Relaxed crystal structures

AgNb2Se4 (P3m1), relaxed in vdW-DF-cx:
{"group": "P3m1", "cell": {"a": 3.457, "c": 14.061}, "sites": [["Ag", "1a", 0, 0, 0], ["Nb", "1a", 0, 0, 0.2551], ["Nb", "1b", "1/3", "2/3", 0.7033], ["Se", "1a", 0, 0, 0.5855], ["Se", "1a", 0, 0, 0.821], ["Se", "1b", "1/3", "2/3", 0.1358], ["Se", "1b", "1/3", "2/3", 0.3727]]}

NbSe2Cl2 (C2/m), relaxed in vdW-DF-cx:
{"group": "C2/m", "cell": {"a": 6.298, "b": 11.37, "c": 6.911, "beta": 111.51}, "sites": [["Nb", "4g", 0, 0.1301, 0], ["Se", "4i", 0.3692, 0, 0.1414], ["Se", "4i", 0.1429, 0, 0.339], ["Cl", "8j", 0.2811, 0.2886, 0.2224]]}

KAgSe (P4/nmm), relaxed in vdW-DF-cx:
{"group": "P4/nmm", "origin": 2, "cell": {"a": 4.453, "c": 7.661}, "sites": [["Ag", "2a", 0.75, 0.25, 0], ["Se", "2c", 0.25, 0.25, 0.218], ["K", "2c", 0.25, 0.25, 0.6616]]}

AgNbCl6 (R3), relaxed in vdW-DF-cx:
{"group": "R3", "cell": {"a": 6.368, "c": 17.287}, "sites": [["Nb", "3a", 0, 0, 0], ["Ag", "3a", 0, 0, 0.1984], ["Cl", "9b", 0.297, -0.018, 0.075], ["Cl", "9b", 0.7178, 0.0369, 0.9172]]}

AgNbCl6 (P312), relaxed in vdW-DF-cx:
{"group": "P312", "cell": {"a": 6.201, "c": 5.744}, "sites": [["Ag", "1a", 0, 0, 0], ["Nb", "1d", "1/3", "2/3", 0.5], ["Cl", "6l", 0.0131, 0.3619, 0.2636]]}

Cu3NbSe4 (I-42m), relaxed in vdW-DF-cx:
{"group": "I-42m", "cell": {"a": 5.563, "c": 10.807}, "sites": [["Nb", "2a", 0, 0, 0], ["Cu", "2b", 0, 0, 0.5], ["Cu", "4c", 0, 0.5, 0], ["Se", "8i", 0.2473, 0.2473, 0.138]]}

Ag3NbS4 (I-42m), relaxed in vdW-DF-cx:
{"group": "I-42m", "cell": {"a": 5.935, "c": 9.496}, "sites": [["Nb", "2a", 0, 0, 0], ["Ag", "2b", 0, 0, 0.5], ["Ag", "4c", 0, 0.5, 0], ["S", "8i", 0.2208, 0.2208, 0.1482]]}

AgCu2NbSe4 (I-42m), relaxed in vdW-DF-cx:
{"group": "I-42m", "cell": {"a": 5.702, "c": 10.748}, "sites": [["Nb", "2a", 0, 0, 0], ["Ag", "2b", 0, 0, 0.5], ["Cu", "4c", 0, 0.5, 0], ["Se", "8i", 0.2341, 0.2341, 0.1426]]}

Ag3TaSe4 (I-42m), relaxed in vdW-DF-cx:
{"group": "I-42m", "cell": {"a": 6.003, "c": 10.48}, "sites": [["Ta", "2a", 0, 0, 0], ["Ag", "2b", 0, 0, 0.5], ["Ag", "4c", 0, 0.5, 0], ["Se", "8i", 0.2235, 0.2235, 0.1488]]}

Cu3NbSe4 (P-42m), relaxed in vdW-DF-cx:
{"group": "P-42m", "cell": {"a": 5.559, "c": 5.47}, "sites": [["Nb", "1a", 0, 0, 0], ["Cu", "1d", 0.5, 0.5, 0], ["Cu", "2e", 0.5, 0, 0], ["Se", "4n", 0.2475, 0.2475, 0.2729]]}

Ag2CuNbSe4 (I222), relaxed in vdW-DF-cx:
{"group": "I222", "cell": {"a": 5.744, "b": 5.985, "c": 10.522}, "sites": [["Nb", "2a", 0, 0, 0], ["Cu", "2b", 0.5, 0, 0], ["Ag", "2c", 0, 0, 0.5], ["Ag", "2d", 0, 0.5, 0], ["Se", "8k", 0.2465, 0.2146, 0.1453]]}

Ag2CuNbSe4 (I222), relaxed in r2SCAN:
{"group": "I222", "cell": {"a": 5.8, "b": 6.11, "c": 11.13}, "sites": [["Nb", "2a", 0, 0, 0], ["Cu", "2b", 0.5, 0, 0], ["Ag", "2c", 0, 0, 0.5], ["Ag", "2d", 0, 0.5, 0], ["Se", "8k", 0.2462, 0.2126, 0.1342]]}

Ag3PSe4 (I-4), relaxed in vdW-DF-cx:
{"group": "I-4", "cell": {"a": 6.277, "c": 8.616}, "sites": [["P", "2a", 0, 0, 0], ["Ag", "2b", 0, 0, 0.5], ["Ag", "4f", 0, 0.5, 0.0869], ["Se", "8g", 0.246, 0.1662, 0.1532]]}

Ag2CuNbSe4 (P-42m), relaxed in vdW-DF-cx:
{"group": "P-42m", "cell": {"a": 6.032, "c": 5.686}, "sites": [["Nb", "1a", 0, 0, 0], ["Cu", "1c", 0, 0, 0.5], ["Ag", "2e", 0.5, 0, 0], ["Se", "4n", 0.2329, 0.2329, 0.2629]]}

Ag2CuNbSe4 (I-4), relaxed in vdW-DF-cx:
{"group": "I-4", "cell": {"a": 5.907, "c": 11.167}, "sites": [["Nb", "2a", 0, 0, 0], ["Ag", "2b", 0, 0, 0.5], ["Cu", "2c", 0, 0.5, 0.25], ["Ag", "2d", 0, 0.5, 0.75], ["Se", "8g", 0.2195, 0.2521, 0.1269]]}
